Relaxed surfaces of Ni4SiB (Pnma)

Miller indices refer to the conventional cell with roughly a = 6.0 Å, b = 2.8 Å, c = 14.0 Å. A slab's termination, or an adsorbate's site, needn't be the most stable one. Unless it was free, the lattice is the bulk crystal's, which may come from another functional.

A (111) slab with H added as an adsorbate (16 B, 1 H, 64 Ni and 16 Si atoms), relaxed in r2SCAN with the first 48 atoms held:
97
Lattice="6.6029 0 0 1.1769 14.1731 0 0 0 24.0506" pbc="T T F"
Ni 1.327 5.616 6.056
Ni 5.693 4.733 6.215
Ni 3.976 0.028 6.275
Ni 2.631 13.911 6.32
Si 3.411 4.88 6.455
Ni 1.295 8.27 6.451
Ni 5.394 8.485 6.589
Si 4.011 12.222 6.618
Ni 4.028 2.683 6.704
B 6.573 6.802 6.791
B 2.636 1.323 7.023
Ni 1.701 3.386 7.037
B 7.357 13.723 6.962
Ni 1.784 11.702 7.056
B 3.46 8.355 7.219
Si 6.745 10.096 7.358
Si 6.108 2.952 7.46
Ni 4.691 6.476 7.486
Ni 6.041 12.344 7.619
Ni 4.4 10.32 7.835
Ni 0.849 1.259 7.939
Ni 2.306 6.768 7.971
Ni 5.039 0.871 8.174
Ni 6.8 5.259 8.266
Ni 2.148 9.424 8.388
Ni 4.012 13.8 8.482
Ni 4.49 4.276 8.559
Ni 6.704 7.856 8.663
Ni 1.459 13.335 8.798
Ni 2.92 2.217 8.924
Si 2.227 4.551 8.978
Ni 4.19 8.146 9.055
Si 2.875 11.608 9.059
B 5.52 6.331 9.392
B 6.12 13.422 9.408
Ni 7.201 11.143 9.462
Ni 0.602 3.039 9.616
B 1.692 0.797 9.741
B 2.273 7.854 9.7
Si 5.577 9.629 9.913
Si 4.933 2.543 9.992
Ni 3.614 6.045 9.981
Ni 4.88 11.93 10.016
Ni 6.345 0.835 10.352
Ni 1.069 6.297 10.408
Ni 3.752 0.472 10.621
Ni 3.337 9.903 10.571
Ni 5.63 4.775 10.734
Ni 0.976 8.95 10.803
Ni 2.854 13.247 10.94
Ni 3.263 3.823 10.976
Ni 5.529 7.425 11.131
Ni 6.855 12.887 11.203
Ni 1.726 1.796 11.532
Si 1.025 4.097 11.637
Ni 2.99 7.68 11.574
Si 1.678 11.185 11.551
B 4.899 12.922 11.807
B 4.327 5.876 11.855
Ni 5.995 10.675 11.935
B 0.482 0.32 12.137
Ni 6.008 2.582 12.087
B 1.075 7.39 12.151
Si 3.728 2.122 12.49
Ni 2.406 5.582 12.501
Si 4.368 9.184 12.608
Ni 5.146 0.399 12.748
Ni 3.696 11.485 12.656
Ni 6.482 5.865 12.886
Ni 2.092 9.435 12.991
Ni 3.778 14.104 13.074
Ni 4.445 4.296 13.159
Ni 6.388 8.437 13.268
Ni 1.577 12.886 13.371
Ni 4.26 6.961 13.605
Ni 5.753 12.479 13.604
Ni 2.198 3.405 13.726
Ni 0.569 1.379 13.934
Si 7.151 10.841 14.01
Ni 1.873 7.253 14.073
Si 6.453 3.63 14.188
B 3.13 5.357 14.336
Ni 4.821 2.023 14.494
B 5.845 0.012 14.586
Ni 4.992 10.355 14.645
B 4.017 12.387 14.579
B 6.6 6.915 14.75
Ni 2.61 11.039 14.829
Si 2.599 1.499 14.936
Ni 1.191 5.238 14.966
Ni 5.283 5.452 15.101
Si 3.172 8.842 15.063
Ni 5.164 13.988 15.249
Ni 0.856 9.082 15.311
Ni 2.652 13.685 15.275
Ni 5.244 8.083 15.521
H 5.915 9.485 15.973

A (111) slab with H added as an adsorbate (16 B, 1 H, 64 Ni and 16 Si atoms), relaxed in r2SCAN with the first 48 atoms held:
97
Lattice="6.6029 0 0 1.1769 14.1731 0 0 0 24.0506" pbc="T T F"
Ni 1.327 5.616 6.056
Ni 5.693 4.733 6.215
Ni 3.976 0.028 6.275
Ni 2.631 13.911 6.32
Si 3.411 4.88 6.455
Ni 1.295 8.27 6.451
Ni 5.394 8.485 6.589
Si 4.011 12.222 6.618
Ni 4.028 2.683 6.704
B 6.573 6.802 6.791
B 2.636 1.323 7.023
Ni 1.701 3.386 7.037
B 7.357 13.723 6.962
Ni 1.784 11.702 7.056
B 3.46 8.355 7.219
Si 6.745 10.096 7.358
Si 6.108 2.952 7.46
Ni 4.691 6.476 7.486
Ni 6.041 12.344 7.619
Ni 4.4 10.32 7.835
Ni 0.849 1.259 7.939
Ni 2.306 6.768 7.971
Ni 5.039 0.871 8.174
Ni 6.8 5.259 8.266
Ni 2.148 9.424 8.388
Ni 4.012 13.8 8.482
Ni 4.49 4.276 8.559
Ni 6.704 7.856 8.663
Ni 1.459 13.335 8.798
Ni 2.92 2.217 8.924
Si 2.227 4.551 8.978
Ni 4.19 8.146 9.055
Si 2.875 11.608 9.059
B 5.52 6.331 9.392
B 6.12 13.422 9.408
Ni 7.201 11.143 9.462
Ni 0.602 3.039 9.616
B 1.692 0.797 9.741
B 2.273 7.854 9.7
Si 5.577 9.629 9.913
Si 4.933 2.543 9.992
Ni 3.614 6.045 9.981
Ni 4.88 11.93 10.016
Ni 6.345 0.835 10.352
Ni 1.069 6.297 10.408
Ni 3.752 0.472 10.621
Ni 3.337 9.903 10.571
Ni 5.63 4.775 10.734
Ni 0.979 8.951 10.806
Ni 2.851 13.249 10.933
Ni 3.261 3.818 10.971
Ni 5.534 7.428 11.135
Ni 6.859 12.887 11.2
Ni 1.722 1.792 11.535
Si 1.026 4.095 11.637
Ni 2.994 7.675 11.579
Si 1.669 11.178 11.556
B 4.904 12.928 11.805
B 4.336 5.886 11.862
Ni 5.998 10.679 11.935
B 0.482 0.305 12.139
Ni 6.007 2.58 12.086
B 1.073 7.394 12.151
Si 3.727 2.118 12.487
Ni 2.417 5.575 12.493
Si 4.375 9.174 12.575
Ni 3.685 11.501 12.628
Ni 5.145 0.395 12.747
Ni 6.484 5.867 12.876
Ni 2.094 9.436 13.009
Ni 4.448 4.294 13.149
Ni 3.77 14.098 13.071
Ni 6.4 8.454 13.279
Ni 1.569 12.861 13.375
Ni 4.282 6.98 13.648
Ni 5.756 12.474 13.602
Ni 2.199 3.401 13.722
Ni 0.562 1.373 13.933
Ni 1.883 7.238 14.054
Si 7.117 10.797 14.058
Si 6.455 3.621 14.183
B 3.136 5.351 14.331
Ni 4.814 2.02 14.492
Ni 4.922 10.348 14.515
B 3.986 12.388 14.539
B 5.841 0.001 14.584
B 6.577 6.902 14.715
Ni 2.593 11.03 14.839
Si 2.593 1.496 14.932
Ni 1.19 5.235 14.957
Ni 5.288 5.419 15.101
Si 3.233 8.81 15.058
Ni 5.151 13.982 15.238
Ni 0.941 9.043 15.348
Ni 2.639 13.684 15.274
Ni 5.334 8.131 15.56
H 6.368 8.941 16.464

A (111) slab with H added as an adsorbate (16 B, 1 H, 64 Ni and 16 Si atoms), relaxed in r2SCAN with the first 48 atoms held:
97
Lattice="6.6029 0 0 1.1769 14.1731 0 0 0 24.0506" pbc="T T F"
Ni 1.327 5.616 6.056
Ni 5.693 4.733 6.215
Ni 3.976 0.028 6.275
Ni 2.631 13.911 6.32
Si 3.411 4.88 6.455
Ni 1.295 8.27 6.451
Ni 5.394 8.485 6.589
Si 4.011 12.222 6.618
Ni 4.028 2.683 6.704
B 6.573 6.802 6.791
B 2.636 1.323 7.023
Ni 1.701 3.386 7.037
B 7.357 13.723 6.962
Ni 1.784 11.702 7.056
B 3.46 8.355 7.219
Si 6.745 10.096 7.358
Si 6.108 2.952 7.46
Ni 4.691 6.476 7.486
Ni 6.041 12.344 7.619
Ni 4.4 10.32 7.835
Ni 0.849 1.259 7.939
Ni 2.306 6.768 7.971
Ni 5.039 0.871 8.174
Ni 6.8 5.259 8.266
Ni 2.148 9.424 8.388
Ni 4.012 13.8 8.482
Ni 4.49 4.276 8.559
Ni 6.704 7.856 8.663
Ni 1.459 13.335 8.798
Ni 2.92 2.217 8.924
Si 2.227 4.551 8.978
Ni 4.19 8.146 9.055
Si 2.875 11.608 9.059
B 5.52 6.331 9.392
B 6.12 13.422 9.408
Ni 7.201 11.143 9.462
Ni 0.602 3.039 9.616
B 1.692 0.797 9.741
B 2.273 7.854 9.7
Si 5.577 9.629 9.913
Si 4.933 2.543 9.992
Ni 3.614 6.045 9.981
Ni 4.88 11.93 10.016
Ni 6.345 0.835 10.352
Ni 1.069 6.297 10.408
Ni 3.752 0.472 10.621
Ni 3.337 9.903 10.571
Ni 5.63 4.775 10.734
Ni 0.974 8.947 10.814
Ni 2.846 13.25 10.94
Ni 3.263 3.818 10.976
Ni 5.536 7.429 11.142
Ni 6.85 12.894 11.206
Ni 1.724 1.794 11.533
Si 1.026 4.093 11.639
Ni 2.989 7.678 11.571
Si 1.667 11.176 11.55
B 4.332 5.883 11.85
B 4.899 12.922 11.8
Ni 6.004 10.675 11.93
B 0.475 0.312 12.141
Ni 6.004 2.573 12.093
B 1.082 7.393 12.157
Si 3.732 2.105 12.481
Ni 2.414 5.579 12.492
Si 4.376 9.169 12.569
Ni 3.681 11.495 12.616
Ni 5.16 0.386 12.805
Ni 6.502 5.87 12.888
Ni 2.111 9.447 12.991
Ni 4.457 4.31 13.146
Ni 3.792 14.095 13.074
Ni 6.404 8.463 13.289
Ni 1.581 12.846 13.343
Ni 4.296 6.96 13.586
Ni 5.744 12.45 13.589
Ni 2.212 3.405 13.715
Ni 0.572 1.388 13.924
Ni 1.909 7.246 14.064
Si 7.101 10.773 14.085
Si 6.472 3.643 14.174
B 3.146 5.367 14.329
Ni 4.789 2.09 14.479
Ni 4.902 10.333 14.51
B 3.99 12.375 14.519
B 7.108 14.119 14.656
B 6.626 6.921 14.757
Ni 2.577 11.045 14.848
Si 2.599 1.505 14.929
Ni 1.211 5.241 14.966
Ni 5.306 5.444 15.094
Si 3.195 8.838 15.09
Ni 2.67 13.687 15.245
Ni 5.174 13.987 15.233
Ni 0.915 8.995 15.334
Ni 5.281 8.112 15.501
H 6.71 13.922 15.877

A (111) slab with H added as an adsorbate (16 B, 1 H, 64 Ni and 16 Si atoms), relaxed in r2SCAN with the first 48 atoms held:
97
Lattice="6.6029 0 0 1.1769 14.1731 0 0 0 24.0506" pbc="T T F"
Ni 1.327 5.616 6.056
Ni 5.693 4.733 6.215
Ni 3.976 0.028 6.275
Ni 2.631 13.911 6.32
Si 3.411 4.88 6.455
Ni 1.295 8.27 6.451
Ni 5.394 8.485 6.589
Si 4.011 12.222 6.618
Ni 4.028 2.683 6.704
B 6.573 6.802 6.791
B 2.636 1.323 7.023
Ni 1.701 3.386 7.037
B 7.357 13.723 6.962
Ni 1.784 11.702 7.056
B 3.46 8.355 7.219
Si 6.745 10.096 7.358
Si 6.108 2.952 7.46
Ni 4.691 6.476 7.486
Ni 6.041 12.344 7.619
Ni 4.4 10.32 7.835
Ni 0.849 1.259 7.939
Ni 2.306 6.768 7.971
Ni 5.039 0.871 8.174
Ni 6.8 5.259 8.266
Ni 2.148 9.424 8.388
Ni 4.012 13.8 8.482
Ni 4.49 4.276 8.559
Ni 6.704 7.856 8.663
Ni 1.459 13.335 8.798
Ni 2.92 2.217 8.924
Si 2.227 4.551 8.978
Ni 4.19 8.146 9.055
Si 2.875 11.608 9.059
B 5.52 6.331 9.392
B 6.12 13.422 9.408
Ni 7.201 11.143 9.462
Ni 0.602 3.039 9.616
B 1.692 0.797 9.741
B 2.273 7.854 9.7
Si 5.577 9.629 9.913
Si 4.933 2.543 9.992
Ni 3.614 6.045 9.981
Ni 4.88 11.93 10.016
Ni 6.345 0.835 10.352
Ni 1.069 6.297 10.408
Ni 3.752 0.472 10.621
Ni 3.337 9.903 10.571
Ni 5.63 4.775 10.734
Ni 0.971 8.948 10.815
Ni 2.855 13.244 10.924
Ni 3.277 3.816 10.985
Ni 5.533 7.421 11.147
Ni 6.863 12.889 11.198
Ni 1.734 1.792 11.52
Si 1.03 4.096 11.619
Ni 2.983 7.68 11.57
Si 1.67 11.178 11.557
B 4.916 12.923 11.807
B 4.338 5.86 11.856
Ni 6.001 10.684 11.932
B 0.484 0.292 12.13
Ni 6.01 2.598 12.132
B 1.071 7.387 12.155
Si 3.73 2.125 12.513
Ni 2.415 5.575 12.481
Si 4.377 9.17 12.568
Ni 3.686 11.504 12.624
Ni 5.136 0.393 12.75
Ni 6.5 5.861 12.894
Ni 2.113 9.45 12.989
Ni 3.777 14.083 13.066
Ni 4.438 4.305 13.188
Ni 6.404 8.469 13.287
Ni 1.57 12.841 13.372
Ni 4.292 6.962 13.572
Ni 5.761 12.463 13.61
Ni 2.154 3.396 13.714
Ni 0.59 1.321 13.896
Ni 1.913 7.244 14.051
Si 7.094 10.762 14.093
Si 6.421 3.607 14.299
B 3.112 5.376 14.329
Ni 4.898 10.341 14.51
B 3.981 12.371 14.531
Ni 4.885 1.964 14.561
B 7.023 14.132 14.569
B 6.653 6.937 14.773
Ni 2.571 11.03 14.849
Si 2.617 1.488 14.904
Ni 1.197 5.241 14.97
Ni 5.31 5.509 15.106
Si 3.197 8.833 15.089
Ni 0.922 8.981 15.338
Ni 2.651 13.673 15.273
Ni 5.149 13.95 15.261
Ni 5.281 8.123 15.494
H 5.483 2.893 15.659

A (111) slab with N added as an adsorbate (16 B, 1 N, 64 Ni and 16 Si atoms), relaxed in r2SCAN with the first 48 atoms held:
97
Lattice="6.6029 0 0 1.1769 14.1731 0 0 0 24.0506" pbc="T T F"
Ni 1.327 5.616 6.056
Ni 5.693 4.733 6.215
Ni 3.976 0.028 6.275
Ni 2.631 13.911 6.32
Si 3.411 4.88 6.455
Ni 1.295 8.27 6.451
Ni 5.394 8.485 6.589
Si 4.011 12.222 6.618
Ni 4.028 2.683 6.704
B 6.573 6.802 6.791
B 2.636 1.323 7.023
Ni 1.701 3.386 7.037
B 7.357 13.723 6.962
Ni 1.784 11.702 7.056
B 3.46 8.355 7.219
Si 6.745 10.096 7.358
Si 6.108 2.952 7.46
Ni 4.691 6.476 7.486
Ni 6.041 12.344 7.619
Ni 4.4 10.32 7.835
Ni 0.849 1.259 7.939
Ni 2.306 6.768 7.971
Ni 5.039 0.871 8.174
Ni 6.8 5.259 8.266
Ni 2.148 9.424 8.388
Ni 4.012 13.8 8.482
Ni 4.49 4.276 8.559
Ni 6.704 7.856 8.663
Ni 1.459 13.335 8.798
Ni 2.92 2.217 8.924
Si 2.227 4.551 8.978
Ni 4.19 8.146 9.055
Si 2.875 11.608 9.059
B 5.52 6.331 9.392
B 6.12 13.422 9.408
Ni 7.201 11.143 9.462
Ni 0.602 3.039 9.616
B 1.692 0.797 9.741
B 2.273 7.854 9.7
Si 5.577 9.629 9.913
Si 4.933 2.543 9.992
Ni 3.614 6.045 9.981
Ni 4.88 11.93 10.016
Ni 6.345 0.835 10.352
Ni 1.069 6.297 10.408
Ni 3.752 0.472 10.621
Ni 3.337 9.903 10.571
Ni 5.63 4.775 10.734
Ni 0.969 8.928 10.849
Ni 2.85 13.256 10.934
Ni 3.26 3.826 10.979
Ni 5.532 7.409 11.169
Ni 6.866 12.886 11.196
Ni 1.722 1.803 11.533
Si 1.026 4.094 11.637
Ni 2.977 7.668 11.574
Si 1.684 11.173 11.563
B 4.312 5.83 11.84
B 4.92 12.943 11.805
Ni 6.016 10.685 11.936
B 0.481 0.326 12.135
Ni 5.996 2.578 12.069
B 1.084 7.35 12.232
Si 3.708 2.124 12.503
Ni 2.388 5.586 12.52
Si 4.423 9.132 12.553
Ni 3.712 11.512 12.606
Ni 5.145 0.402 12.745
Ni 6.493 5.794 12.865
Ni 2.168 9.438 13.011
Ni 3.781 14.111 13.065
Ni 4.412 4.275 13.154
Ni 6.468 8.513 13.3
Ni 1.589 12.876 13.352
Ni 4.319 6.908 13.526
Ni 5.777 12.481 13.604
Ni 2.163 3.439 13.78
Ni 0.566 1.39 13.922
Si 6.437 3.65 14.135
Si 7.153 10.812 14.055
Ni 2 7.233 14.156
B 3.095 5.312 14.361
Ni 4.818 2.031 14.489
Ni 4.969 10.329 14.465
B 4.011 12.438 14.521
B 5.858 0.006 14.578
Ni 2.64 11.075 14.811
Si 2.593 1.508 14.939
Ni 1.122 5.248 15.074
Ni 5.144 5.325 15.145
Si 3.334 8.868 15.061
Ni 5.163 13.997 15.233
Ni 2.635 13.702 15.265
Ni 5.348 7.961 15.447
Ni 1.12 9.115 15.371
B 0.679 7.242 15.618
N 6.318 6.363 16.039

A (111) slab with N added as an adsorbate (16 B, 1 N, 64 Ni and 16 Si atoms), relaxed in r2SCAN with the first 48 atoms held:
97
Lattice="6.6029 0 0 1.1769 14.1731 0 0 0 24.0506" pbc="T T F"
Ni 1.327 5.616 6.056
Ni 5.693 4.733 6.215
Ni 3.976 0.028 6.275
Ni 2.631 13.911 6.32
Si 3.411 4.88 6.455
Ni 1.295 8.27 6.451
Ni 5.394 8.485 6.589
Si 4.011 12.222 6.618
Ni 4.028 2.683 6.704
B 6.573 6.802 6.791
B 2.636 1.323 7.023
Ni 1.701 3.386 7.037
B 7.357 13.723 6.962
Ni 1.784 11.702 7.056
B 3.46 8.355 7.219
Si 6.745 10.096 7.358
Si 6.108 2.952 7.46
Ni 4.691 6.476 7.486
Ni 6.041 12.344 7.619
Ni 4.4 10.32 7.835
Ni 0.849 1.259 7.939
Ni 2.306 6.768 7.971
Ni 5.039 0.871 8.174
Ni 6.8 5.259 8.266
Ni 2.148 9.424 8.388
Ni 4.012 13.8 8.482
Ni 4.49 4.276 8.559
Ni 6.704 7.856 8.663
Ni 1.459 13.335 8.798
Ni 2.92 2.217 8.924
Si 2.227 4.551 8.978
Ni 4.19 8.146 9.055
Si 2.875 11.608 9.059
B 5.52 6.331 9.392
B 6.12 13.422 9.408
Ni 7.201 11.143 9.462
Ni 0.602 3.039 9.616
B 1.692 0.797 9.741
B 2.273 7.854 9.7
Si 5.577 9.629 9.913
Si 4.933 2.543 9.992
Ni 3.614 6.045 9.981
Ni 4.88 11.93 10.016
Ni 6.345 0.835 10.352
Ni 1.069 6.297 10.408
Ni 3.752 0.472 10.621
Ni 3.337 9.903 10.571
Ni 5.63 4.775 10.734
Ni 0.979 8.939 10.838
Ni 3.237 3.813 10.946
Ni 2.851 13.259 10.931
Ni 5.534 7.424 11.14
Ni 6.869 12.893 11.195
Ni 1.718 1.79 11.543
Si 1.023 4.084 11.647
Ni 3.003 7.663 11.597
Si 1.673 11.172 11.564
B 4.926 12.935 11.81
B 4.329 5.892 11.862
Ni 6.017 10.699 11.94
B 0.472 0.299 12.138
Ni 6.007 2.566 12.09
B 1.087 7.374 12.187
Si 3.706 2.12 12.495
Ni 2.4 5.579 12.501
Si 4.399 9.159 12.536
Ni 3.688 11.519 12.604
Ni 5.137 0.391 12.759
Ni 6.477 5.836 12.835
Ni 2.142 9.436 13.023
Ni 4.434 4.267 13.055
Ni 3.777 14.097 13.07
Ni 6.428 8.521 13.255
Ni 1.581 12.846 13.366
Ni 5.778 12.471 13.616
Ni 4.328 6.908 13.685
Ni 2.19 3.443 13.822
Ni 0.56 1.361 13.932
Ni 1.94 7.237 14.117
Si 7.109 10.75 14.122
Si 6.466 3.595 14.204
B 3.066 5.305 14.336
Ni 4.9 10.38 14.435
Ni 4.795 2.039 14.497
B 3.971 12.419 14.506
B 7.026 14.155 14.586
B 6.12 6.637 14.677
Ni 2.586 11.051 14.855
Si 2.584 1.497 14.958
Ni 1.069 5.291 15.038
Si 3.306 8.867 15.064
Ni 4.987 5.064 15.156
Ni 5.149 13.987 15.231
Ni 2.625 13.689 15.281
Ni 1.086 9.036 15.436
Ni 5.349 8.25 15.545
N 7.098 7.214 15.552

A (111) slab (16 B, 64 Ni and 16 Si atoms), relaxed in r2SCAN with the first 48 atoms held:
96
Lattice="6.6029 0 0 1.1769 14.1731 0 0 0 24.0506" pbc="T T F"
Ni 1.327 5.616 6.056
Ni 5.693 4.733 6.215
Ni 3.976 0.028 6.275
Ni 2.631 13.911 6.32
Si 3.411 4.88 6.455
Ni 1.295 8.27 6.451
Ni 5.394 8.485 6.589
Si 4.011 12.222 6.618
Ni 4.028 2.683 6.704
B 6.573 6.802 6.791
B 2.636 1.323 7.023
Ni 1.701 3.386 7.037
B 7.357 13.723 6.962
Ni 1.784 11.702 7.056
B 3.46 8.355 7.219
Si 6.745 10.096 7.358
Si 6.108 2.952 7.46
Ni 4.691 6.476 7.486
Ni 6.041 12.344 7.619
Ni 4.4 10.32 7.835
Ni 0.849 1.259 7.939
Ni 2.306 6.768 7.971
Ni 5.039 0.871 8.174
Ni 6.8 5.259 8.266
Ni 2.148 9.424 8.388
Ni 4.012 13.8 8.482
Ni 4.49 4.276 8.559
Ni 6.704 7.856 8.663
Ni 1.459 13.335 8.798
Ni 2.92 2.217 8.924
Si 2.227 4.551 8.978
Ni 4.19 8.146 9.055
Si 2.875 11.608 9.059
B 5.52 6.331 9.392
B 6.12 13.422 9.408
Ni 7.201 11.143 9.462
Ni 0.602 3.039 9.616
B 1.692 0.797 9.741
B 2.273 7.854 9.7
Si 5.577 9.629 9.913
Si 4.933 2.543 9.992
Ni 3.614 6.045 9.981
Ni 4.88 11.93 10.016
Ni 6.345 0.835 10.352
Ni 1.069 6.297 10.408
Ni 3.752 0.472 10.621
Ni 3.337 9.903 10.571
Ni 5.63 4.775 10.734
Ni 0.972 8.947 10.818
Ni 2.851 13.25 10.931
Ni 3.265 3.819 10.979
Ni 5.534 7.422 11.145
Ni 6.861 12.887 11.199
Ni 1.723 1.79 11.535
Si 1.027 4.093 11.637
Ni 2.985 7.677 11.571
Si 1.67 11.178 11.56
B 4.328 5.867 11.85
B 4.913 12.926 11.811
Ni 6.001 10.684 11.935
B 0.482 0.299 12.141
Ni 6.006 2.579 12.089
B 1.077 7.388 12.155
Si 3.731 2.114 12.49
Ni 2.415 5.575 12.496
Si 4.377 9.17 12.568
Ni 3.685 11.506 12.625
Ni 5.145 0.386 12.754
Ni 6.503 5.863 12.893
Ni 2.115 9.446 12.992
Ni 3.769 14.095 13.07
Ni 4.454 4.296 13.162
Ni 6.408 8.464 13.286
Ni 1.566 12.85 13.377
Ni 4.297 6.956 13.576
Ni 5.756 12.462 13.612
Ni 2.202 3.399 13.712
Ni 0.564 1.376 13.931
Ni 1.912 7.244 14.062
Si 7.101 10.77 14.093
Si 6.46 3.629 14.19
B 3.146 5.366 14.334
Ni 4.822 2.019 14.494
Ni 4.905 10.332 14.511
B 3.97 12.398 14.526
B 7.027 14.171 14.59
B 6.644 6.917 14.768
Ni 2.579 11.038 14.847
Si 2.595 1.5 14.93
Ni 1.214 5.232 14.965
Ni 5.31 5.458 15.094
Si 3.194 8.838 15.093
Ni 5.151 13.984 15.229
Ni 0.914 8.988 15.336
Ni 2.631 13.693 15.275
Ni 5.279 8.104 15.488
